Relaxed point defects in MgNb4O10 (P1)

Each is one defect in a periodic cell, named by the atoms that it adds and removes. Nearby atoms may have rearranged, and its site needn't be the most stable one. Unless it was free, the lattice is the bulk crystal's, which may come from another functional.

Fe in place of one Mg atom (FeMg4Nb20O50, charge +2, atomic moments summing to 2.1 μB), loosely relaxed in r2SCAN:
75
Lattice="7.4833 1.5726 6.2622 2.5916 -7.1868 -6.2938 7.6394 4.0335 -6.2729" pbc="T T T"
Fe 10.028 -3.042 -12.259
O 9.318 -2.502 -10.313
O 10.99 -0.638 -9.186
Nb 9.991 -2.586 -8.279
O 13.581 -1.329 -8.075
O 9.066 -4.126 -8.004
O 8.512 -1.332 -7.981
O 9.064 1.511 -8.036
O 6.926 -5.222 -6.644
O 5.785 -2.242 -6.61
O 12.026 0.429 -6.648
O 6.905 0.458 -6.625
O 10.857 -2.233 -6.545
Mg 12.685 -1.56 -6.334
Mg 7.56 -1.509 -6.249
O 13.519 -3.082 -5.367
O 8.492 -3.043 -5.4
O 9.028 -0.4 -5.266
O 14.116 -0.442 -5.319
O 8.516 2.516 -5.32
O 4.024 -5.971 -5.218
Nb 7.704 -4.66 -4.869
Nb 7.437 1.005 -4.893
Nb 12.64 0.954 -4.929
Nb 2.612 -4.679 -4.847
Nb 15.212 -1.899 -4.798
Nb 10.101 -1.822 -4.697
Nb 5.041 -1.978 -4.555
Nb 10.082 3.63 -4.564
O 5.989 -3.848 -4.18
O 6.673 -0.92 -4.21
O 11.741 -0.948 -4.21
O 11.011 1.739 -4.153
O 10.914 -3.722 -4.093
O 5.836 1.84 -4.049
O 8.429 -4.725 -2.975
O 8.36 0.845 -2.992
O 13.459 0.815 -2.997
O 14.172 -1.958 -2.907
O 9.131 -1.95 -2.937
O 3.299 0.882 -2.871
O 4.006 -1.8 -2.836
O 9.014 3.78 -2.84
Nb 4.955 -3.702 -2.386
Nb 9.956 1.899 -2.387
Nb 15.024 1.904 -2.371
Nb 10.01 -3.795 -2.185
Nb 4.835 1.862 -2.213
Nb 12.54 -0.966 -2.069
Nb 7.516 -0.93 -2.067
Nb 12.46 4.599 -2.127
Nb 2.432 -0.986 -1.961
O 11.539 -2.51 -1.794
O 6.51 -2.446 -1.836
O 10.993 0.227 -1.81
O 11.482 3.071 -1.789
O 5.914 0.25 -1.744
O 9.322 -3.496 -0.4
O 9.356 2.018 -0.361
O 13.267 4.908 -0.406
O 3.225 -0.687 -0.268
O 8.275 -0.647 -0.344
Mg 10.117 0.048 -0.062
Mg 5.039 -0.001 0.051
O 5.94 -1.516 0.901
O 10.953 -1.46 0.908
O 6.423 1.132 1.02
O 11.397 1.176 1.076
Nb 9.988 2.527 1.36
Nb 7.567 -0.414 1.698
O 8.389 -2.318 2.131
O 4.091 0.604 2.097
O 9.062 0.679 2.178
O 6.431 -0.294 3.361
O 8.355 1.804 4.632

Fe in place of one Mg atom (FeMg4Nb20O50, charge -2, atomic moments summing to 3.9 μB), loosely relaxed in r2SCAN:
75
Lattice="7.4833 1.5726 6.2622 2.5916 -7.1868 -6.2938 7.6394 4.0335 -6.2729" pbc="T T T"
O 9.269 -2.517 -10.413
O 10.952 -0.699 -9.201
Nb 10.049 -2.5 -8.272
O 9.063 -4.059 -8.064
O 8.512 -1.316 -8.009
O 13.554 -1.322 -8.014
O 9.063 1.563 -8.046
O 6.914 -5.18 -6.656
O 5.815 -2.261 -6.556
O 10.87 -2.252 -6.566
O 6.914 0.436 -6.644
O 11.972 0.435 -6.642
Mg 7.611 -1.54 -6.275
Mg 12.669 -1.533 -6.271
O 8.49 -3.063 -5.383
O 13.551 -3.061 -5.391
O 9.008 -0.442 -5.254
O 8.509 2.532 -5.34
O 4.004 -6.031 -5.238
O 14.066 -0.44 -5.243
Nb 2.544 -4.723 -4.958
Nb 7.621 -4.697 -4.953
Nb 7.622 0.905 -4.935
Nb 12.684 0.917 -4.935
Nb 10.129 -1.991 -4.559
Nb 5.07 -2.021 -4.532
Nb 15.155 -2.008 -4.536
Nb 10.144 3.597 -4.513
O 11.024 -3.876 -4.172
O 6.662 -0.959 -4.178
O 11.724 -0.957 -4.181
O 5.958 -3.895 -4.141
O 5.974 1.736 -4.128
O 11.038 1.724 -4.123
O 8.351 -4.742 -2.962
O 9.02 -1.803 -2.873
O 14.064 -1.822 -2.858
O 3.327 0.875 -2.929
O 8.359 0.875 -2.936
O 13.401 0.871 -2.934
O 3.977 -1.826 -2.844
O 9.023 3.788 -2.843
Nb 4.897 -3.701 -2.384
Nb 9.935 -3.669 -2.435
Nb 4.918 1.922 -2.373
Nb 9.956 1.922 -2.386
Nb 14.995 1.925 -2.387
Nb 2.415 -0.922 -1.984
Nb 7.451 -0.929 -2.001
Nb 12.487 -0.93 -2.006
Nb 12.494 4.683 -1.996
O 6.458 -2.479 -1.795
O 11.513 -2.489 -1.816
O 11.519 3.126 -1.766
O 10.952 0.25 -1.749
O 5.915 0.253 -1.745
O 9.347 -3.475 -0.463
O 9.375 2.011 -0.367
O 3.227 -0.673 -0.274
O 8.254 -0.666 -0.288
O 13.325 4.957 -0.273
Fe 10.067 -5.494 0.012
Mg 5.033 0.038 -0.004
Mg 10.069 0.022 -0.01
O 5.903 -1.48 0.896
O 10.936 -1.5 0.904
O 6.413 1.136 1.033
O 11.451 1.12 1.031
Nb 10.083 2.488 1.334
Nb 7.525 -0.421 1.742
O 8.407 -2.304 2.134
O 4.097 0.612 2.131
O 9.109 0.627 2.119
O 6.427 -0.238 3.425
O 8.385 1.877 4.532

Fe in place of one Mg atom (FeMg4Nb20O50, charge -1, atomic moments summing to 4.8 μB), loosely relaxed in r2SCAN:
75
Lattice="7.4833 1.5726 6.2622 2.5916 -7.1868 -6.2938 7.6394 4.0335 -6.2729" pbc="T T T"
O 9.263 -2.515 -10.409
O 10.959 -0.689 -9.213
Nb 10.044 -2.512 -8.269
O 9.061 -4.065 -8.061
O 9.056 1.562 -8.054
O 8.509 -1.325 -8.001
O 13.564 -1.325 -8.021
O 6.918 -5.183 -6.651
O 5.811 -2.255 -6.558
O 10.866 -2.247 -6.57
O 6.924 0.436 -6.636
O 11.975 0.432 -6.645
Mg 7.609 -1.533 -6.254
Mg 12.674 -1.546 -6.282
O 8.498 -3.065 -5.373
O 13.553 -3.068 -5.38
O 8.505 2.559 -5.371
O 9.018 -0.428 -5.253
O 4.024 -6.012 -5.229
O 14.058 -0.443 -5.245
Nb 7.623 -4.694 -4.955
Nb 2.555 -4.72 -4.948
Nb 7.637 0.929 -4.934
Nb 12.676 0.913 -4.941
Nb 10.135 -1.978 -4.563
Nb 5.076 -2.006 -4.532
Nb 15.159 -2.003 -4.54
Nb 10.144 3.609 -4.522
O 11.003 -3.882 -4.183
O 6.662 -0.955 -4.192
O 11.719 -0.95 -4.173
O 5.959 -3.888 -4.148
O 5.977 1.736 -4.129
O 11.015 1.728 -4.137
O 8.37 -4.745 -2.957
O 9.016 -1.804 -2.884
O 14.063 -1.828 -2.858
O 3.331 0.872 -2.932
O 8.366 0.874 -2.939
O 13.411 0.874 -2.941
O 3.973 -1.823 -2.845
O 9.023 3.784 -2.848
Nb 4.909 -3.703 -2.383
Nb 9.939 -3.664 -2.44
Nb 4.914 1.909 -2.372
Nb 9.959 1.916 -2.381
Nb 14.994 1.911 -2.375
Nb 2.416 -0.93 -1.98
Nb 7.456 -0.93 -2
Nb 12.491 -0.937 -2.004
Nb 12.504 4.674 -1.986
O 6.456 -2.476 -1.802
O 11.501 -2.488 -1.806
O 10.958 0.249 -1.75
O 11.511 3.123 -1.771
O 5.917 0.248 -1.747
O 9.324 -3.514 -0.443
O 9.368 2.006 -0.369
O 3.228 -0.679 -0.275
O 8.255 -0.668 -0.29
O 13.325 4.944 -0.271
Fe 10.062 -5.447 0.012
Mg 5.038 0.029 -0.005
Mg 10.072 0.014 -0.013
O 5.91 -1.487 0.908
O 10.942 -1.509 0.903
O 6.408 1.132 1.035
O 11.44 1.12 1.029
Nb 10.069 2.487 1.329
Nb 7.529 -0.418 1.743
O 8.401 -2.308 2.135
O 4.081 0.617 2.13
O 9.1 0.635 2.121
O 6.427 -0.249 3.424
O 8.379 1.88 4.556

Fe in place of one Mg atom (FeMg4Nb20O50, charge +1, atomic moments summing to 3 μB), loosely relaxed in r2SCAN:
75
Lattice="7.4833 1.5726 6.2622 2.5916 -7.1868 -6.2938 7.6394 4.0335 -6.2729" pbc="T T T"
O 9.236 -2.487 -10.338
O 11 -0.684 -9.209
Nb 10.017 -2.547 -8.279
O 9.065 -4.093 -8.062
O 9.089 1.495 -8.057
O 8.519 -1.325 -7.982
O 13.6 -1.307 -8.042
O 6.931 -5.195 -6.658
O 5.775 -2.237 -6.564
O 10.886 -2.23 -6.551
O 12.006 0.426 -6.648
O 6.939 0.452 -6.627
Mg 12.723 -1.561 -6.312
Mg 7.571 -1.526 -6.253
O 8.506 -3.06 -5.412
O 8.473 2.583 -5.398
O 3.92 -6.05 -5.29
O 13.526 -3.081 -5.327
O 9.05 -0.422 -5.283
O 14.045 -0.459 -5.228
Nb 7.639 -4.685 -4.963
Nb 12.67 0.924 -4.937
Nb 7.576 0.995 -4.923
Nb 2.585 -4.667 -4.842
Nb 10.113 -1.866 -4.694
Nb 5.082 -1.964 -4.549
Nb 15.157 -1.968 -4.512
Nb 10.139 3.63 -4.538
O 5.979 -3.853 -4.17
O 6.705 -0.954 -4.222
O 11.687 -0.937 -4.156
O 10.987 1.742 -4.16
O 10.915 -3.728 -4.1
O 5.942 1.732 -4.128
O 8.383 -4.748 -2.959
O 8.404 0.852 -2.996
O 9.119 -1.965 -2.949
O 3.318 0.868 -2.915
O 13.413 0.87 -2.943
O 9.002 3.783 -2.866
O 4.027 -1.817 -2.847
O 14.041 -1.847 -2.839
Nb 4.972 -3.688 -2.384
Nb 4.888 1.884 -2.357
Nb 9.989 1.942 -2.362
Nb 14.989 1.897 -2.371
Nb 9.944 -3.802 -2.197
Nb 7.507 -0.92 -2.056
Nb 2.466 -1.013 -1.98
Nb 12.46 -0.967 -1.997
Nb 12.529 4.676 -1.995
O 6.52 -2.466 -1.824
O 5.956 0.234 -1.769
O 10.942 0.251 -1.754
O 11.503 3.132 -1.785
O 11.473 -2.516 -1.738
O 9.29 -3.521 -0.351
O 9.353 2.039 -0.357
O 3.238 -0.694 -0.271
O 8.273 -0.668 -0.338
O 13.275 4.947 -0.237
Fe 10.02 -5.483 -0.112
Mg 5.056 0.014 -0.02
Mg 10.073 0.049 0.002
O 5.921 -1.501 0.903
O 10.931 -1.479 0.94
O 6.412 1.12 1.029
O 11.42 1.168 1.057
Nb 10.003 2.508 1.372
Nb 7.528 -0.419 1.725
O 8.376 -2.312 2.127
O 4.049 0.644 2.115
O 9.091 0.638 2.111
O 6.443 -0.25 3.408
O 8.412 1.786 4.481

Co in place of one Mg atom (CoMg4Nb20O50, charge +1), loosely relaxed in r2SCAN:
75
Lattice="7.4833 1.5726 6.2622 2.5916 -7.1868 -6.2938 7.6394 4.0335 -6.2729" pbc="T T T"
O 9.225 -2.377 -10.243
O 10.97 -0.684 -9.119
Nb 10.065 -2.579 -8.259
O 9.084 -4.105 -8.086
O 13.684 -1.288 -8.057
O 9.091 1.449 -8.017
O 8.488 -1.362 -7.914
O 6.933 -5.2 -6.71
O 6.985 0.41 -6.62
O 12.038 0.39 -6.631
O 5.757 -2.251 -6.549
O 10.928 -2.256 -6.526
Mg 12.81 -1.597 -6.335
Mg 7.54 -1.525 -6.147
O 8.402 2.67 -5.462
O 8.5 -3.083 -5.428
O 9.069 -0.448 -5.27
O 3.973 -5.913 -5.21
O 13.477 -3.089 -5.232
O 14.069 -0.467 -5.21
Nb 7.529 -4.634 -4.999
Nb 2.56 -4.751 -4.903
Nb 12.696 0.915 -4.923
Nb 7.684 1.067 -4.824
Nb 10.141 -1.897 -4.66
Nb 10.099 3.656 -4.604
Nb 5.027 -1.949 -4.541
Nb 15.234 -1.943 -4.517
O 5.929 -3.87 -4.178
O 6.707 -0.971 -4.207
O 5.975 1.737 -4.159
O 11.008 1.772 -4.198
O 10.883 -3.754 -4.061
O 11.687 -0.939 -4.126
O 8.382 -4.741 -3.115
O 8.44 0.875 -3.026
O 9.102 -1.991 -2.947
O 3.336 0.829 -2.922
O 13.444 0.844 -2.922
O 9.016 3.794 -2.884
O 14.042 -1.882 -2.847
O 4.072 -1.804 -2.778
Nb 4.923 -3.746 -2.373
Nb 4.891 1.853 -2.392
Nb 10.181 2.048 -2.319
Nb 15.013 1.806 -2.235
Nb 9.887 -3.868 -2.092
Nb 7.497 -0.961 -2.123
Nb 12.721 4.802 -2.078
Nb 2.448 -1.049 -1.98
Nb 12.457 -1.029 -1.994
O 6.54 -2.482 -1.849
O 5.98 0.23 -1.788
O 10.964 0.243 -1.784
O 11.596 3.156 -1.811
O 11.447 -2.539 -1.696
O 9.185 -3.31 -0.32
O 3.219 -0.704 -0.284
O 8.279 -0.623 -0.346
O 9.376 2.03 -0.345
Mg 5.016 -0.002 -0.054
O 13.063 4.797 -0.143
Mg 10.117 0.04 -0.034
O 5.917 -1.523 0.83
O 10.893 -1.468 1.024
O 6.418 1.106 0.974
O 11.405 1.151 1.073
Nb 9.953 2.526 1.405
Nb 7.526 -0.337 1.526
O 4.064 0.632 2.04
O 9.063 0.63 2.137
O 8.29 -2.148 2.214
O 6.544 -0.455 3.283
O 8.496 1.829 4.523
Co 7.073 1.289 5.557

Co in place of one Mg atom (CoMg4Nb20O50, charge +3), loosely relaxed in r2SCAN:
75
Lattice="7.4833 1.5726 6.2622 2.5916 -7.1868 -6.2938 7.6394 4.0335 -6.2729" pbc="T T T"
O 9.14 -2.346 -10.066
O 10.948 -0.644 -9.195
Nb 9.987 -2.615 -8.257
O 13.578 -1.387 -8.081
O 9.067 1.508 -8.026
O 9.101 -4.145 -7.906
O 8.474 -1.288 -7.808
O 6.942 -5.229 -6.656
O 5.777 -2.244 -6.585
O 12.094 0.393 -6.636
O 6.983 0.502 -6.552
O 10.859 -2.193 -6.508
Mg 12.731 -1.581 -6.295
Mg 7.524 -1.456 -6.066
O 8.195 2.827 -5.491
O 13.643 -3.101 -5.392
O 3.777 -6.003 -5.295
O 8.477 -3.032 -5.348
O 14.2 -0.466 -5.3
O 9.08 -0.341 -5.186
Nb 7.586 -4.597 -4.861
Nb 15.369 -1.865 -4.903
Nb 12.732 0.968 -4.897
Nb 2.467 -4.688 -4.794
Nb 10.163 -1.818 -4.682
Nb 7.693 1.134 -4.73
Nb 5.025 -1.961 -4.555
Nb 9.934 3.487 -4.596
O 5.912 -3.891 -4.18
O 11.817 -0.983 -4.21
O 6.659 -0.937 -4.186
O 11.123 1.754 -4.199
O 10.95 -3.696 -4.119
O 5.974 1.953 -4.01
O 8.431 -4.77 -3.052
O 13.509 0.791 -2.953
O 9.124 -1.958 -2.929
O 14.197 -2.017 -2.911
O 3.369 0.844 -2.911
O 4.022 -1.832 -2.834
O 8.296 0.771 -2.847
O 8.996 3.777 -2.796
Nb 9.959 1.898 -2.491
Nb 4.917 -3.756 -2.342
Nb 10.027 -3.783 -2.197
Nb 4.865 1.864 -2.239
Nb 12.443 4.569 -2.243
Nb 7.471 -1.002 -2.05
Nb 12.569 -0.983 -2.068
Nb 15.023 1.853 -2.132
Nb 2.448 -1.004 -1.998
O 6.514 -2.54 -1.862
O 11.022 0.19 -1.878
O 11.531 -2.533 -1.774
O 11.571 3.04 -1.822
O 5.904 0.195 -1.717
O 13.352 4.966 -0.494
O 9.207 -3.527 -0.42
O 9.408 2.035 -0.378
O 3.15 -0.724 -0.276
O 8.301 -0.675 -0.311
Mg 10.157 0.03 -0.12
Co 9.855 -5.307 -0.032
Mg 4.936 0.001 0.081
O 5.953 -1.511 0.814
O 10.871 -1.515 0.958
O 6.413 1.119 0.995
O 11.413 1.128 1.05
Nb 10.028 2.552 1.321
Nb 7.547 -0.282 1.56
O 4.033 0.556 2.063
O 9.065 0.699 2.13
O 8.275 -2.128 2.229
O 6.515 -0.429 3.3
O 8.387 1.816 4.488

Co in place of one Mg atom (CoMg4Nb20O50, charge -1, atomic moments summing to 2 μB), loosely relaxed in r2SCAN:
75
Lattice="7.4833 1.5726 6.2622 2.5916 -7.1868 -6.2938 7.6394 4.0335 -6.2729" pbc="T T T"
Co 10.171 -3.016 -12.324
O 9.302 -2.5 -10.382
O 10.962 -0.679 -9.185
Nb 10.055 -2.513 -8.26
O 9.062 -4.065 -8.07
O 8.515 -1.329 -7.995
O 13.555 -1.318 -8.021
O 9.05 1.55 -8.048
O 6.924 -5.168 -6.672
O 5.813 -2.264 -6.571
O 10.872 -2.263 -6.553
O 6.918 0.41 -6.638
O 11.969 0.43 -6.634
Mg 7.614 -1.56 -6.251
Mg 12.677 -1.549 -6.272
O 8.51 -3.082 -5.359
O 13.55 -3.072 -5.355
O 14.08 -0.44 -5.278
O 8.517 2.515 -5.345
O 4.067 -5.93 -5.225
O 9.014 -0.461 -5.241
Nb 2.566 -4.718 -4.961
Nb 7.607 -4.707 -4.957
Nb 7.631 0.902 -4.941
Nb 12.681 0.919 -4.942
Nb 15.214 -1.982 -4.599
Nb 10.093 3.639 -4.578
Nb 5.05 -2.001 -4.522
Nb 10.134 -2.005 -4.531
O 10.98 -3.903 -4.151
O 6.652 -0.961 -4.186
O 11.718 -0.951 -4.192
O 5.967 1.73 -4.152
O 11.022 1.75 -4.161
O 5.948 -3.878 -4.146
O 8.371 -4.741 -2.971
O 13.43 0.871 -2.959
O 9.014 -1.831 -2.863
O 14.088 -1.809 -2.898
O 3.335 0.89 -2.93
O 8.389 0.869 -2.938
O 9.019 3.795 -2.867
O 3.963 -1.813 -2.835
Nb 4.898 -3.699 -2.377
Nb 9.933 -3.715 -2.359
Nb 4.922 1.926 -2.395
Nb 9.98 1.928 -2.402
Nb 15.012 1.913 -2.375
Nb 2.373 -0.909 -1.969
Nb 7.457 -0.93 -2.001
Nb 12.517 -0.948 -2.021
Nb 12.499 4.674 -2.007
O 6.444 -2.464 -1.796
O 11.496 -2.481 -1.832
O 5.922 0.267 -1.754
O 10.984 0.26 -1.774
O 11.493 3.124 -1.774
O 9.296 -3.512 -0.421
O 9.369 2.011 -0.376
O 3.235 -0.667 -0.292
O 8.264 -0.656 -0.298
O 13.31 4.925 -0.319
Mg 5.04 0.027 -0.01
Mg 10.088 0.026 -0.042
O 5.922 -1.491 0.899
O 10.947 -1.489 0.892
O 6.404 1.131 1.024
O 11.426 1.129 1.031
Nb 10.051 2.494 1.329
Nb 7.533 -0.417 1.739
O 8.397 -2.3 2.129
O 4.072 0.613 2.103
O 9.084 0.649 2.137
O 6.425 -0.26 3.411
O 8.353 1.856 4.613

Co in place of one Mg atom (CoMg4Nb20O50, atomic moments summing to 1.1 μB), loosely relaxed in r2SCAN:
75
Lattice="7.4833 1.5726 6.2622 2.5916 -7.1868 -6.2938 7.6394 4.0335 -6.2729" pbc="T T T"
Co 10.169 -3.015 -12.324
O 9.296 -2.503 -10.374
O 10.974 -0.669 -9.196
Nb 10.045 -2.531 -8.275
O 9.062 -4.074 -8.072
O 8.522 -1.329 -8.006
O 13.568 -1.312 -8.031
O 9.055 1.539 -8.042
O 6.932 -5.173 -6.67
O 5.795 -2.256 -6.571
O 10.873 -2.241 -6.555
O 6.916 0.416 -6.643
O 11.984 0.43 -6.639
Mg 7.601 -1.564 -6.275
Mg 12.694 -1.554 -6.285
O 8.505 -3.08 -5.377
O 13.534 -3.079 -5.34
O 9.018 -0.454 -5.275
O 14.078 -0.448 -5.271
O 8.515 2.516 -5.336
O 4.056 -5.941 -5.229
Nb 7.616 -4.705 -4.955
Nb 2.586 -4.703 -4.925
Nb 7.587 0.929 -4.944
Nb 12.683 0.924 -4.941
Nb 15.201 -1.975 -4.592
Nb 10.115 -1.929 -4.611
Nb 10.103 3.641 -4.579
Nb 5.056 -1.988 -4.529
O 5.958 -3.867 -4.152
O 6.663 -0.957 -4.194
O 11.708 -0.946 -4.192
O 11.028 1.752 -4.155
O 10.939 -3.822 -4.119
O 5.948 1.721 -4.145
O 8.396 -4.739 -2.963
O 8.403 0.851 -2.964
O 13.431 0.864 -2.959
O 9.053 -1.903 -2.898
O 14.079 -1.818 -2.891
O 3.318 0.891 -2.917
O 9.018 3.794 -2.871
O 3.974 -1.807 -2.839
Nb 4.921 -3.698 -2.376
Nb 4.905 1.911 -2.384
Nb 9.979 1.929 -2.4
Nb 15.006 1.907 -2.383
Nb 9.95 -3.771 -2.265
Nb 12.506 -0.956 -2.02
Nb 2.398 -0.945 -1.972
Nb 7.479 -0.926 -2.027
Nb 12.501 4.658 -2.005
O 6.467 -2.457 -1.808
O 11.483 -2.49 -1.806
O 5.938 0.258 -1.764
O 10.978 0.262 -1.78
O 11.487 3.122 -1.762
O 9.285 -3.519 -0.41
O 9.358 2.019 -0.369
O 3.237 -0.667 -0.289
O 8.272 -0.658 -0.317
O 13.301 4.926 -0.309
Mg 5.052 0.021 -0.016
Mg 10.09 0.035 -0.044
O 5.93 -1.495 0.896
O 10.943 -1.482 0.898
O 6.41 1.126 1.025
O 11.41 1.145 1.047
Nb 10.021 2.499 1.346
Nb 7.533 -0.415 1.73
O 8.403 -2.302 2.129
O 4.072 0.618 2.115
O 9.07 0.665 2.157
O 6.429 -0.262 3.408
O 8.347 1.833 4.625

Co in place of one Mg atom (CoMg4Nb20O50, charge +2, atomic moments summing to 1 μB), loosely relaxed in r2SCAN:
75
Lattice="7.4833 1.5726 6.2622 2.5916 -7.1868 -6.2938 7.6394 4.0335 -6.2729" pbc="T T T"
O 9.22 -2.396 -10.272
O 10.957 -0.682 -9.135
Nb 10.068 -2.577 -8.266
O 9.079 -4.097 -8.088
O 13.643 -1.3 -8.064
O 9.052 1.523 -7.997
O 8.495 -1.351 -7.93
O 6.935 -5.2 -6.696
O 5.756 -2.248 -6.552
O 6.985 0.409 -6.622
O 12.037 0.407 -6.634
O 10.925 -2.254 -6.534
Mg 12.794 -1.584 -6.32
Mg 7.545 -1.529 -6.166
O 8.502 -3.08 -5.422
O 8.415 2.647 -5.439
O 13.488 -3.088 -5.253
O 9.063 -0.445 -5.278
O 3.989 -5.915 -5.195
O 14.055 -0.465 -5.196
Nb 7.527 -4.628 -4.991
Nb 2.57 -4.761 -4.909
Nb 12.691 0.925 -4.916
Nb 7.663 1.056 -4.813
Nb 10.136 -1.88 -4.68
Nb 5.033 -1.945 -4.565
Nb 10.108 3.656 -4.599
Nb 15.21 -1.941 -4.495
O 5.932 -3.87 -4.162
O 6.704 -0.974 -4.203
O 5.953 1.741 -4.171
O 10.994 1.768 -4.189
O 10.893 -3.751 -4.076
O 11.685 -0.935 -4.128
O 8.379 -4.75 -3.08
O 9.108 -2.003 -2.953
O 8.432 0.861 -3.025
O 3.346 0.831 -2.938
O 13.442 0.861 -2.919
O 9.005 3.775 -2.897
O 14.034 -1.885 -2.837
O 4.071 -1.804 -2.809
Nb 4.908 -3.744 -2.368
Nb 4.899 1.853 -2.379
Nb 10.161 2.034 -2.319
Nb 15.015 1.814 -2.239
Nb 9.914 -3.85 -2.143
Nb 7.494 -0.973 -2.113
Nb 12.659 4.788 -2.074
Nb 2.487 -1.03 -1.991
Nb 12.452 -1.015 -1.999
O 6.53 -2.488 -1.842
O 5.986 0.228 -1.78
O 10.954 0.247 -1.788
O 11.596 3.145 -1.808
O 11.439 -2.524 -1.707
O 9.211 -3.44 -0.357
O 3.224 -0.69 -0.285
O 8.276 -0.645 -0.333
O 9.376 2.026 -0.349
O 13.076 4.859 -0.163
Mg 5.029 0.004 -0.043
Mg 10.108 0.034 -0.038
O 5.922 -1.512 0.855
O 10.886 -1.49 1
O 6.423 1.115 0.993
O 11.409 1.136 1.058
Nb 9.96 2.531 1.398
Nb 7.53 -0.323 1.539
O 4.067 0.633 2.061
O 9.065 0.642 2.149
O 8.302 -2.141 2.224
O 6.545 -0.418 3.314
O 8.531 1.881 4.538
Co 7.166 1.176 5.583
